Relaxed surfaces of Mg2Si (Fm-3m)

Miller indices refer to the conventional cell with roughly a = 6.3 Å. A slab's termination, or an adsorbate's site, needn't be the most stable one. Unless it was free, the lattice is the bulk crystal's, which may come from another functional.

A (110) slab (16 Mg and 8 Si atoms), relaxed in r2SCAN:
24
Lattice="4.4814 0 0 0 12.6755 0 0 0 23.2829" pbc="T T F"
Si 0 0 7.173
Mg 2.241 1.471 7.306
Mg 2.241 11.205 7.306
Mg 0 1.533 9.412
Si 2.241 3.156 9.38
Si 2.241 9.52 9.38
Mg 0 11.142 9.412
Mg 0 4.565 9.521
Mg 0 8.11 9.521
Si 0 6.338 11.516
Mg 2.241 1.593 11.646
Mg 2.241 4.744 11.637
Mg 2.241 7.931 11.637
Mg 2.241 11.082 11.646
Si 0 0 11.767
Mg 0 1.773 13.761
Mg 0 10.903 13.761
Si 2.241 3.182 13.903
Mg 0 4.805 13.871
Mg 0 7.871 13.871
Si 2.241 9.493 13.903
Mg 2.241 4.867 15.977
Mg 2.241 7.809 15.977
Si 0 6.338 16.11

A (110) slab with H added as an adsorbate (1 H, 32 Mg and 16 Si atoms), relaxed in r2SCAN with the first 30 atoms held:
49
Lattice="8.9629 0 0 0 12.6755 0 0 0 23.2829" pbc="T T F"
Si 0 0 5.923
Si 4.481 0 5.923
Mg 2.241 1.471 6.056
Mg 6.722 1.471 6.056
Mg 2.241 11.205 6.056
Mg 6.722 11.205 6.056
Si 2.241 3.156 8.13
Si 6.722 3.156 8.13
Si 2.241 9.52 8.13
Si 6.722 9.52 8.13
Mg 0 1.533 8.162
Mg 4.481 1.533 8.162
Mg 0 11.142 8.162
Mg 4.481 11.142 8.162
Mg 0 4.565 8.271
Mg 4.481 4.565 8.271
Mg 0 8.11 8.271
Mg 4.481 8.11 8.271
Si 0 6.338 10.266
Si 4.481 6.338 10.266
Mg 2.241 1.593 10.396
Mg 6.722 1.593 10.396
Mg 2.241 4.744 10.387
Mg 6.722 4.744 10.387
Mg 2.241 7.931 10.387
Mg 6.722 7.931 10.387
Mg 2.241 11.082 10.396
Mg 6.722 11.082 10.396
Si 0 0 10.517
Si 4.481 0 10.517
Mg 4.482 1.766 12.526
Mg 4.482 10.911 12.527
Si 2.23 3.167 12.642
Si 6.732 3.168 12.642
Mg 0 4.752 12.596
Mg 4.48 4.796 12.615
Mg 0 7.925 12.595
Mg 4.481 7.881 12.615
Si 2.231 9.509 12.643
Si 6.732 9.509 12.643
Mg 0 1.513 12.803
Mg 0 11.167 12.806
H 0.001 0.003 13.923
Mg 2.24 4.851 14.705
Mg 6.723 4.852 14.705
Mg 2.239 7.827 14.707
Mg 6.724 7.827 14.707
Si 0 6.339 14.806
Si 4.481 6.339 14.841

A (110) slab with H added as an adsorbate (1 H, 32 Mg and 16 Si atoms, net moment 1 μB), relaxed in r2SCAN with the first 30 atoms held:
49
Lattice="8.9629 0 0 0 12.6755 0 0 0 23.2829" pbc="T T F"
Si 0 0 5.923
Si 4.481 0 5.923
Mg 2.241 1.471 6.056
Mg 6.722 1.471 6.056
Mg 2.241 11.205 6.056
Mg 6.722 11.205 6.056
Si 2.241 3.156 8.13
Si 6.722 3.156 8.13
Si 2.241 9.52 8.13
Si 6.722 9.52 8.13
Mg 0 1.533 8.162
Mg 4.481 1.533 8.162
Mg 0 11.142 8.162
Mg 4.481 11.142 8.162
Mg 0 4.565 8.271
Mg 4.481 4.565 8.271
Mg 0 8.11 8.271
Mg 4.481 8.11 8.271
Si 0 6.338 10.266
Si 4.481 6.338 10.266
Mg 2.241 1.593 10.396
Mg 6.722 1.593 10.396
Mg 2.241 4.744 10.387
Mg 6.722 4.744 10.387
Mg 2.241 7.931 10.387
Mg 6.722 7.931 10.387
Mg 2.241 11.082 10.396
Mg 6.722 11.082 10.396
Si 0 0 10.517
Si 4.481 0 10.517
Mg 0 1.747 12.525
Mg 4.482 1.761 12.516
Mg 0 10.928 12.525
Mg 4.482 10.915 12.516
Mg 0.001 4.779 12.6
Mg 4.481 4.802 12.578
Mg 0.001 7.895 12.6
Mg 4.481 7.875 12.579
Si 2.237 3.179 12.657
Si 6.727 3.18 12.658
Si 2.237 9.497 12.657
Si 6.727 9.496 12.658
Mg 2.29 4.843 14.691
Mg 6.671 4.842 14.694
Mg 2.289 7.832 14.691
Mg 6.672 7.833 14.694
Si 4.48 6.338 14.835
Si 8.962 6.336 15.002
H 0.02 6.319 16.532

A (110) slab with H added as an adsorbate (1 H, 32 Mg and 16 Si atoms), relaxed in r2SCAN with the first 30 atoms held:
49
Lattice="8.9629 0 0 0 12.6755 0 0 0 23.2829" pbc="T T F"
Si 0 0 5.923
Si 4.481 0 5.923
Mg 2.241 1.471 6.056
Mg 6.722 1.471 6.056
Mg 2.241 11.205 6.056
Mg 6.722 11.205 6.056
Si 2.241 3.156 8.13
Si 6.722 3.156 8.13
Si 2.241 9.52 8.13
Si 6.722 9.52 8.13
Mg 0 1.533 8.162
Mg 4.481 1.533 8.162
Mg 0 11.142 8.162
Mg 4.481 11.142 8.162
Mg 0 4.565 8.271
Mg 4.481 4.565 8.271
Mg 0 8.11 8.271
Mg 4.481 8.11 8.271
Si 0 6.338 10.266
Si 4.481 6.338 10.266
Mg 2.241 1.593 10.396
Mg 6.722 1.593 10.396
Mg 2.241 4.744 10.387
Mg 6.722 4.744 10.387
Mg 2.241 7.931 10.387
Mg 6.722 7.931 10.387
Mg 2.241 11.082 10.396
Mg 6.722 11.082 10.396
Si 0 0 10.517
Si 4.481 0 10.517
Mg 8.955 1.747 12.522
Mg 4.476 1.759 12.521
Mg 4.463 4.791 12.543
Mg 0.032 7.945 12.499
Mg 0.003 10.947 12.532
Mg 4.498 10.897 12.506
Mg 8.952 4.767 12.563
Mg 4.483 7.868 12.565
Si 2.241 9.509 12.641
Si 2.227 3.178 12.661
Si 6.717 3.179 12.653
Si 6.751 9.463 12.681
Mg 2.276 4.884 14.639
Mg 6.62 4.882 14.634
Mg 2.273 7.884 14.677
Si 4.442 6.35 14.832
Mg 6.625 7.863 14.776
Si 8.929 6.4 14.851
H 0.441 5.419 15.946

A (110) slab (32 Mg and 16 Si atoms), relaxed in r2SCAN with the first 30 atoms held:
48
Lattice="8.9629 0 0 0 12.6755 0 0 0 23.2829" pbc="T T F"
Si 0 0 5.923
Si 4.481 0 5.923
Mg 2.241 1.471 6.056
Mg 6.722 1.471 6.056
Mg 2.241 11.205 6.056
Mg 6.722 11.205 6.056
Si 2.241 3.156 8.13
Si 6.722 3.156 8.13
Si 2.241 9.52 8.13
Si 6.722 9.52 8.13
Mg 0 1.533 8.162
Mg 4.481 1.533 8.162
Mg 0 11.142 8.162
Mg 4.481 11.142 8.162
Mg 0 4.565 8.271
Mg 4.481 4.565 8.271
Mg 0 8.11 8.271
Mg 4.481 8.11 8.271
Si 0 6.338 10.266
Si 4.481 6.338 10.266
Mg 2.241 1.593 10.396
Mg 6.722 1.593 10.396
Mg 2.241 4.744 10.387
Mg 6.722 4.744 10.387
Mg 2.241 7.931 10.387
Mg 6.722 7.931 10.387
Mg 2.241 11.082 10.396
Mg 6.722 11.082 10.396
Si 0 0 10.517
Si 4.481 0 10.517
Mg 0 1.775 12.508
Mg 4.482 1.773 12.51
Mg 0 10.905 12.511
Mg 4.482 10.905 12.511
Mg 0 4.806 12.618
Mg 4.48 4.805 12.618
Mg 0 7.871 12.618
Mg 4.481 7.872 12.619
Si 2.241 3.182 12.652
Si 6.722 3.183 12.653
Si 2.241 9.495 12.653
Si 6.722 9.495 12.654
Mg 2.241 4.869 14.723
Mg 6.722 4.869 14.723
Mg 2.24 7.81 14.724
Mg 6.723 7.81 14.725
Si 0 6.339 14.856
Si 4.481 6.339 14.855
